Relaxed surfaces of LaIrIn (P-62m)

Miller indices refer to the conventional cell with roughly a = 7.7 Å, c = 4.1 Å. A slab's termination, or an adsorbate's site, needn't be the most stable one. Unless it was free, the lattice is the bulk crystal's, which may come from another functional.

A (11-21) slab (9 In, 9 Ir and 9 La atoms), relaxed in RPBE with the first 9 atoms held:
27
Lattice="8.7982 0 0 -1.361 8.6923 0 0 0 22.7816" pbc="T T F"
Ir 3.038 0.123 10.669
Ir -0.348 3.021 10.669
La 6.041 1.017 10.919
La 0.07 6.126 10.919
In 5.898 4.359 11.37
In 3.394 6.501 11.37
La 2.655 3.103 11.593
In 0.486 0.568 12.113
Ir 6.076 7.102 12.093
Ir 6.37 0.79 8.207
La 6.894 3.761 8.178
Ir -0.205 6.416 8.207
La 2.649 7.392 8.178
In 3.89 2.111 8.439
In 1.484 4.17 8.439
La 0.617 0.721 8.789
In 5.911 6.909 9.096
Ir 4.085 4.774 9.268
Ir 5.097 2.648 13.521
Ir 1.828 5.445 13.521
La 8.177 3.333 13.749
La 2.028 8.594 13.749
La 4.644 5.427 14.284
In 6.876 0.231 14.35
In -0.835 6.829 14.35
Ir 0.85 0.994 14.72
In 2.59 3.027 15.037

A (11-21) slab (9 In, 9 Ir and 9 La atoms), relaxed in RPBE with the first 15 atoms held:
27
Lattice="8.7982 0 0 -1.361 8.6923 0 0 0 22.7816" pbc="T T F"
La 6.894 3.761 6.928
La 2.649 7.392 6.928
Ir 6.37 0.79 6.957
Ir -0.205 6.416 6.957
In 3.89 2.111 7.189
In 1.484 4.17 7.189
La 0.617 0.721 7.539
In 5.911 6.909 7.846
Ir 4.085 4.774 8.018
Ir 3.038 0.123 9.419
Ir -0.348 3.021 9.419
La 6.041 1.017 9.669
La 0.07 6.126 9.669
In 5.898 4.359 10.12
In 3.394 6.501 10.12
La 2.687 3.14 10.304
In 0.445 0.52 10.739
Ir 6.006 7.019 11.042
Ir 5.084 2.6 12.261
Ir 1.782 5.425 12.261
La 8.175 3.316 12.438
La 2.011 8.589 12.438
In 6.841 0.25 13.104
La 4.616 5.395 13.069
In -0.812 6.798 13.104
Ir 0.822 0.961 13.372
In 2.556 2.988 13.751

A (11-21) slab with C added as an adsorbate (1 C, 9 In, 9 Ir and 9 La atoms), relaxed in RPBE with the first 14 atoms held:
28
Lattice="8.7982 0 0 -1.361 8.6923 0 0 0 22.7816" pbc="T T F"
In 2.59 3.027 6.494
Ir 0.85 0.994 6.812
In 6.876 0.231 7.181
La 4.644 5.427 7.248
In -0.835 6.829 7.181
La 8.177 3.333 7.783
La 2.028 8.594 7.783
Ir 5.097 2.648 8.01
Ir 1.828 5.445 8.01
In 0.486 0.568 9.419
Ir 6.076 7.102 9.439
La 2.655 3.103 9.939
In 5.898 4.359 10.161
In 3.394 6.501 10.161
La 6.095 1.022 10.601
La 0.067 6.18 10.601
Ir 3.087 0.116 10.904
Ir -0.363 3.068 10.904
In 5.804 6.784 12.1
Ir 3.974 4.644 12.3
La 0.743 0.868 12.649
In 4.091 1.972 13.096
In 1.316 4.347 13.096
La 6.826 3.9 13.451
La 2.797 7.347 13.451
Ir 6.679 0.363 13.69
Ir -0.675 6.655 13.69
C 6.714 7.848 14.143

A (11-21) slab with C added as an adsorbate (1 C, 9 In, 9 Ir and 9 La atoms), relaxed in RPBE with the first 14 atoms held:
28
Lattice="8.7982 0 0 -1.361 8.6923 0 0 0 22.7816" pbc="T T F"
In 2.59 3.027 6.494
Ir 0.85 0.994 6.812
In 6.876 0.231 7.181
La 4.644 5.427 7.248
In -0.835 6.829 7.181
La 8.177 3.333 7.783
La 2.028 8.594 7.783
Ir 5.097 2.648 8.01
Ir 1.828 5.445 8.01
In 0.486 0.568 9.419
Ir 6.076 7.102 9.439
La 2.655 3.103 9.939
In 5.898 4.359 10.161
In 3.394 6.501 10.161
La 0.084 6.091 10.447
La 6.045 0.997 10.521
Ir 3.016 0.105 10.821
Ir -0.358 3.091 10.893
Ir 3.974 4.652 12.236
In 5.926 6.752 12.344
La 0.593 0.67 12.741
In 3.827 1.963 12.984
In 1.423 4.048 13.05
Ir 6.357 0.735 13.261
Ir -0.386 6.013 13.421
La 2.764 7.32 13.42
La 6.728 3.538 13.462
C 0.316 7.464 14.18

A (11-21) slab (9 In, 9 Ir and 9 La atoms), relaxed in RPBE with the first 14 atoms held:
27
Lattice="8.7982 0 0 -1.361 8.6923 0 0 0 22.7816" pbc="T T F"
In 2.59 3.027 6.494
Ir 0.85 0.994 6.812
In 6.876 0.231 7.181
La 4.644 5.427 7.248
In -0.835 6.829 7.181
La 8.177 3.333 7.783
La 2.028 8.594 7.783
Ir 5.097 2.648 8.01
Ir 1.828 5.445 8.01
In 0.486 0.568 9.419
Ir 6.076 7.102 9.439
La 2.655 3.103 9.939
In 5.898 4.359 10.161
In 3.394 6.501 10.161
La 6.039 1.01 10.55
La 0.063 6.123 10.55
Ir 3.013 0.149 10.878
Ir -0.319 3 10.878
Ir 4.098 4.789 12.26
In 5.92 6.919 12.43
La 0.619 0.723 12.739
In 3.912 2.121 13.061
In 1.491 4.194 13.061
Ir 6.381 0.796 13.282
La 6.912 3.769 13.337
Ir -0.201 6.427 13.282
La 2.655 7.411 13.337
